Relaxed surfaces of Sc2ZnSe4 (Pnma)

Miller indices refer to the conventional cell with roughly a = 13.5 Å, b = 7.8 Å, c = 6.4 Å. A slab's termination, or an adsorbate's site, needn't be the most stable one. Unless it was free, the lattice is the bulk crystal's, which may come from another functional.

A (101) slab (16 Sc, 32 Se and 8 Zn atoms), relaxed in r2SCAN:
56
Lattice="7.7589 0 0 0 14.8699 0 0 0 26.4081" pbc="T T F"
Zn 1.94 10.008 7.68
Se 3.882 8.733 7.95
Se 7.757 8.733 7.95
Se 5.819 2.467 8.325
Se 1.94 1.984 8.437
Zn 5.819 4.776 8.703
Sc 1.94 7.293 9.039
Se 1.94 11.893 9.159
Sc 1.94 14.505 9.439
Se 5.819 11.96 9.55
Se 0.035 5.464 9.849
Se 3.844 5.464 9.849
Sc 0.016 2.711 10.164
Sc 3.863 2.711 10.164
Sc 3.967 10.251 10.218
Sc 7.672 10.251 10.218
Se 3.92 0.09 10.971
Se 7.718 0.09 10.971
Se 5.819 8.549 11.207
Se 1.94 8.693 11.182
Sc 5.819 5.907 11.767
Sc 5.819 13.156 11.927
Se 5.819 3.217 11.981
Se 1.94 3.138 12.099
Zn 1.94 0.735 12.374
Se 0.023 11.505 12.694
Se 3.857 11.505 12.694
Zn 5.819 10.075 13.128
Zn 1.94 7.545 13.28
Se 3.902 6.115 13.714
Se 7.736 6.115 13.714
Zn 5.819 2.014 14.034
Se 5.819 14.481 14.309
Se 1.94 14.402 14.427
Sc 1.94 4.463 14.481
Sc 1.94 11.712 14.641
Se 5.819 8.926 15.226
Se 1.94 9.07 15.201
Se 0.04 2.659 15.437
Se 3.839 2.659 15.437
Sc 3.896 0.039 16.244
Sc 7.743 0.039 16.244
Sc 0.087 7.369 16.19
Sc 3.792 7.369 16.19
Se 3.915 12.155 16.559
Se 7.724 12.155 16.559
Se 1.94 5.659 16.858
Sc 5.819 3.114 16.969
Se 5.819 5.726 17.249
Sc 5.819 10.327 17.369
Zn 1.94 12.843 17.705
Se 5.819 0.766 17.971
Se 1.94 0.282 18.083
Se 0.002 8.886 18.458
Se 3.877 8.886 18.458
Zn 5.819 7.611 18.728

A (101) slab (16 Sc, 32 Se and 8 Zn atoms), relaxed in r2SCAN with the first 21 atoms held:
56
Lattice="7.7589 0 0 0 14.8699 0 0 0 25.9309" pbc="T T F"
Se 0.004 12.168 10.761
Se 3.875 12.168 10.761
Se 1.94 5.756 11.102
Se 5.819 5.81 11.34
Sc 5.819 3.155 11.808
Sc 5.819 10.551 11.888
Se 5.819 0.478 12.129
Se 1.94 0.259 12.237
Zn 1.94 12.664 12.187
Se 3.884 8.822 12.708
Se 7.755 8.822 12.708
Zn 5.819 7.402 13.223
Zn 1.94 4.718 13.26
Se 0.004 3.298 13.774
Se 3.875 3.298 13.774
Se 5.819 11.862 14.245
Zn 5.819 14.327 14.295
Se 1.94 11.642 14.353
Sc 1.94 1.569 14.594
Sc 1.94 8.966 14.674
Se 1.94 6.311 15.142
Zn 5.819 11.436 7.495
Zn 1.94 7.265 7.728
Se 3.891 5.984 7.952
Se 7.747 5.984 7.952
Se 5.819 14.575 8.435
Se 1.94 14.27 8.462
Zn 5.819 2.021 8.776
Sc 1.94 4.488 8.923
Se 1.94 9.139 9.209
Sc 1.94 11.801 9.166
Se 5.819 9.149 9.593
Se 0.037 2.717 9.905
Se 3.843 2.717 9.905
Sc 3.955 7.454 10.281
Sc 7.684 7.454 10.281
Sc 0.025 14.862 10.26
Sc 3.854 14.862 10.26
Se 5.819 6.149 15.204
Se 0.056 14.799 15.646
Se 3.824 14.799 15.646
Sc 0 4.525 16.189
Sc 3.88 4.525 16.189
Sc 3.907 12.167 16.211
Sc 7.731 12.167 16.211
Se 0.021 9.41 16.606
Se 3.859 9.41 16.606
Se 1.94 2.959 16.942
Se 5.819 2.925 17.118
Sc 5.819 0.387 17.189
Sc 5.819 7.727 17.203
Zn 1.94 10.185 17.786
Se 1.94 12.483 18.045
Se 5.819 12.766 17.972
Se 4.623 5.93 18.638
Se 7.016 5.93 18.638

A (100) slab (8 Sc, 16 Se and 4 Zn atoms), relaxed in r2SCAN:
28
Lattice="6.3939 0 0 0 7.7589 0 0 0 28.0917" pbc="T T F"
Se 1.762 0.1 8.329
Se 1.762 3.779 8.329
Sc 0.708 5.819 9.269
Zn 0.623 1.94 9.443
Se 4.643 1.94 9.489
Se 4.605 5.819 9.696
Sc 3.192 0.156 10.613
Sc 3.192 3.723 10.613
Se 1.642 5.819 11.745
Se 1.548 1.94 11.779
Zn 5.609 5.819 12.026
Se 4.564 0.009 13.016
Se 4.564 3.87 13.016
Sc 6.336 1.94 13.883
Sc 3.139 5.819 14.209
Se 1.367 3.889 15.076
Se 1.367 7.75 15.076
Zn 2.412 1.94 16.065
Se 4.839 1.94 16.347
Se 4.745 5.819 16.312
Sc 6.389 4.036 17.479
Sc 6.389 7.603 17.479
Se 1.408 1.94 18.396
Se 1.446 5.819 18.603
Zn 3.82 5.819 18.649
Sc 3.905 1.94 18.823
Se 4.959 3.98 19.763
Se 4.959 7.659 19.763

A (001) slab (16 Sc, 32 Se and 8 Zn atoms), relaxed in r2SCAN:
56
Lattice="7.7589 0 0 0 13.425 0 0 0 29.697" pbc="T T F"
Zn 5.819 1.107 7.831
Se 3.885 2.283 8.529
Se 7.753 2.283 8.529
Se 5.819 12.263 8.459
Se 1.94 11.959 8.687
Sc 0.017 13.374 9.902
Sc 3.862 13.374 9.902
Sc 5.819 3.137 10.092
Sc 1.94 10.27 10.593
Zn 1.94 5.427 10.8
Se 1.94 7.745 11.399
Se 5.819 1.003 11.505
Se 1.94 1.113 11.567
Se 3.927 4.473 11.638
Se 7.712 4.473 11.638
Se 5.819 8.025 11.767
Se 3.905 11.327 11.806
Se 7.733 11.327 11.806
Zn 1.94 12.478 12.835
Sc 1.94 3.216 13.16
Sc 3.959 6.808 13.151
Sc 7.68 6.808 13.151
Sc 5.819 10.116 13.378
Zn 5.819 1.109 13.884
Se 1.94 5.598 14.484
Se 5.819 5.635 14.687
Se 0.02 8.962 14.819
Se 3.859 8.962 14.819
Se 0.02 2.25 14.878
Se 3.859 2.25 14.878
Se 5.819 12.348 15.01
Se 1.94 12.31 15.213
Zn 5.819 7.821 15.813
Sc 5.819 3.404 16.319
Sc 3.959 0.096 16.547
Sc 7.68 0.096 16.547
Sc 1.94 9.929 16.537
Zn 1.94 5.765 16.862
Se 5.819 1.313 17.93
Se 3.905 4.614 17.891
Se 7.733 4.614 17.891
Se 1.94 7.826 18.13
Se 3.927 11.185 18.059
Se 7.712 11.185 18.059
Se 5.819 7.715 18.192
Se 1.94 1.032 18.298
Zn 1.94 12.14 18.897
Sc 1.94 3.558 19.105
Sc 5.819 9.85 19.605
Sc 0.017 6.661 19.795
Sc 3.862 6.661 19.795
Se 1.94 5.246 21.01
Se 5.819 5.55 21.238
Se 3.885 8.995 21.168
Se 7.753 8.995 21.168
Zn 5.819 7.819 21.866

A (111) slab (24 Sc, 48 Se and 12 Zn atoms), relaxed in r2SCAN with the first 40 atoms held:
84
Lattice="10.054 0 0 4.0662 14.3031 0 0 0 29.7055" pbc="T T F"
Se 6.708 6.935 12.081
Se 5.124 10.573 12.21
Zn 10.213 2.248 12.328
Se 8.035 3.383 12.317
Se 13.633 14.172 12.288
Sc 7.06 0.851 12.64
Sc 9.093 8.003 12.64
Se 4.553 1.833 12.993
Se 10.151 12.623 12.964
Zn 7.974 13.757 12.953
Se 3.008 5.432 13.07
Se 11.478 9.07 13.199
Zn 5.186 6.289 13.813
Se 8.124 9.72 14.531
Se 0.969 2.533 14.628
Se 9.58 6.175 14.588
Se 6.451 13.128 14.69
Sc 3.558 3.478 14.883
Sc 5.535 10.606 14.948
Sc 0 0 14.956
Sc 8.585 3.697 14.964
Sc 2.033 7.152 14.956
Sc 10.562 10.825 15.028
Se 7.669 1.175 15.221
Se 4.54 8.128 15.323
Se 13.151 11.77 15.284
Se 5.996 4.583 15.381
Zn 8.935 8.014 16.099
Se 2.642 5.233 16.713
Se 11.112 8.871 16.842
Se 3.969 1.68 16.948
Se 9.567 12.47 16.919
Zn 6.146 0.546 16.959
Sc 5.027 6.3 17.272
Sc 7.06 13.452 17.272
Se 0.487 0.131 17.624
Se 6.085 10.921 17.595
Zn 3.908 12.055 17.584
Se 8.996 3.73 17.701
Se 7.412 7.368 17.83
Se 10.856 8.762 7.24
Se 7.178 7.077 8.438
Sc 2.816 9.603 8.394
Se 5.252 10.755 8.46
Zn 9.437 8.035 8.992
Se 4.944 4.212 9.823
Se 6.359 0.522 10.038
Se 12.112 11.503 10.008
Se 3.585 7.77 10.055
Sc 6.167 8.84 10.099
Sc 7.451 5.291 10.294
Se 1.605 2.805 10.424
Sc 4.067 1.808 10.46
Sc 2.578 5.216 10.52
Sc 4.615 12.332 10.474
Sc 9.549 12.388 10.498
Se 8.626 9.84 10.65
Se 7.097 13.508 10.596
Se 10.048 6.243 10.676
Zn 2.958 9.685 11.488
Zn 11.178 4.593 18.537
Se 4.032 8.038 19.124
Se 12.375 11.38 19.208
Se 6.881 0.942 19.309
Se 5.594 4.443 19.337
Sc 4.317 2.081 19.428
Sc 9.636 1.627 19.458
Sc 8.137 5.652 19.532
Sc 11.45 8.802 19.649
Sc 10.081 12.684 19.676
Sc 6.476 9.177 19.811
Se 9.039 10.108 19.878
Se 7.682 13.846 19.903
Se 1.874 2.824 20.048
Se 10.547 6.369 20.078
Zn 5.072 6.442 20.54
Zn 5.746 13.038 20.996
Se 7.078 7.175 21.506
Se 13.894 14.293 21.527
Se 5.508 10.8 21.675
Sc 13.024 11.696 21.686
Zn 10.144 10.485 21.973
Se 12.105 9.204 22.203
Se 10.625 12.762 22.287
